Relaxed surfaces of HfTe2 (P-3m1)

Miller indices refer to the conventional cell with roughly a = 4.0 Å, c = 6.7 Å. A slab's termination, or an adsorbate's site, needn't be the most stable one. Unless it was free, the lattice is the bulk crystal's, which may come from another functional.

A (0001) slab (2 Hf and 4 Te atoms), relaxed in r2SCAN+rVV10:
6
Lattice="3.977 0 0 -1.9885 3.4442 0 0 0 25.2446" pbc="T T F"
Te 1.989 1.148 7.487
Hf 0 0 9.234
Te 0 2.296 10.976
Te 1.989 1.148 14.268
Hf 0 0 16.011
Te 0 2.296 17.757
